Relaxed structures: R-3c Al2O3(0001) on P63mc PbI2(0001) [4H polytype]

1 cell of Al2O3(0001) on 1 of PbI2(0001), with [2-1-10] along [11-20]; the film is strained by −3.8% and −3.8% in the plane and +2.0% along its normal. The learned potential PET-MAD placed the film on the substrate, for up to three pairs of terminations. DFT then relaxed up to 6 Å on each side of the interface, with the rest of the substrate held and the rest of the film rigid, and the same atoms of each slab alone.

The interface (16 Al, 8 I, 24 O and 4 Pb atoms), relaxed in r2SCAN+rVV10:
52
Lattice="4.5697 0 0 -2.2849 3.9575 0 0 0 57.6" pbc="T T F"
I -0.002 2.634 6.849
Pb 2.284 1.314 8.734
I 2.281 3.953 10.611
I 2.285 1.319 13.94
Pb 0 2.638 15.822
I 0 0 17.703
I 0 2.638 21.001
Pb 2.285 1.319 22.883
I 0 0 24.764
I 2.258 1.278 28.053
Pb -0.024 2.597 29.933
I 2.26 3.914 31.777
Al 2.2 3.872 34.748
O 0.767 1.318 35.033
O 2.99 2.433 35.031
O 0.559 3.908 35.03
Al -0.085 2.553 35.982
Al 2.201 1.234 36.218
O 3.764 1.317 37.234
O 1.346 2.547 37.234
O -0.794 3.795 37.234
Al 2.201 3.872 38.137
Al -0.084 2.553 38.563
O 0.623 1.137 39.447
O 2.906 2.649 39.446
O 0.788 3.873 39.447
Al 2.201 1.234 40.332
Al 2.2 3.873 40.764
O 1.493 0.012 41.65
O 3.612 1.234 41.648
O 1.496 2.458 41.65
Al -0.085 2.554 42.533
Al 2.201 1.234 42.967
O 0.621 1.33 43.85
O 3.073 2.554 43.851
O 0.623 3.776 43.85
Al 2.201 3.873 44.735
Al -0.084 2.553 45.167
O 3.781 1.139 46.053
O 1.493 2.651 46.053
O -0.958 3.872 46.051
Al 2.2 1.234 46.94
Al 2.201 3.872 47.361
O 0.769 1.241 48.262
O 2.923 2.471 48.261
O 0.627 3.948 48.262
Al -0.084 2.553 49.283
Al 2.201 1.234 49.517
O 3.698 1.354 50.464
O 1.348 2.47 50.466
O -0.73 3.834 50.465
Al 2.2 3.872 50.742

The strained slab of R-3c Al2O3(0001) alone (16 Al and 24 O atoms), relaxed in r2SCAN+rVV10:
40
Lattice="4.5697 0 0 -2.2849 3.9575 0 0 0 30.24" pbc="T T F"
Al 2.199 3.872 7.142
O 0.766 1.317 7.402
O 2.988 2.433 7.402
O 0.558 3.907 7.402
Al -0.086 2.552 8.35
Al 2.199 1.233 8.585
O 3.764 1.316 9.605
O 1.345 2.547 9.604
O -0.796 3.795 9.604
Al 2.199 3.872 10.508
Al -0.086 2.552 10.931
O 0.622 1.137 11.818
O 2.904 2.649 11.817
O 0.787 3.872 11.818
Al 2.199 1.234 12.703
Al 2.199 3.872 13.134
O 1.492 0.011 14.02
O 3.611 1.233 14.018
O 1.494 2.457 14.02
Al -0.086 2.553 14.903
Al 2.199 1.234 15.337
O 0.619 1.33 16.22
O 3.072 2.553 16.221
O 0.621 3.775 16.221
Al 2.199 3.872 17.106
Al -0.086 2.553 17.537
O 3.779 1.138 18.423
O 1.492 2.65 18.424
O -0.959 3.871 18.421
Al 2.199 1.233 19.31
Al 2.2 3.872 19.732
O 0.768 1.24 20.633
O 2.922 2.47 20.632
O 0.626 3.947 20.633
Al -0.086 2.553 21.653
Al 2.199 1.233 21.887
O 3.697 1.353 22.835
O 1.347 2.47 22.836
O -0.731 3.833 22.835
Al 2.199 3.872 23.113
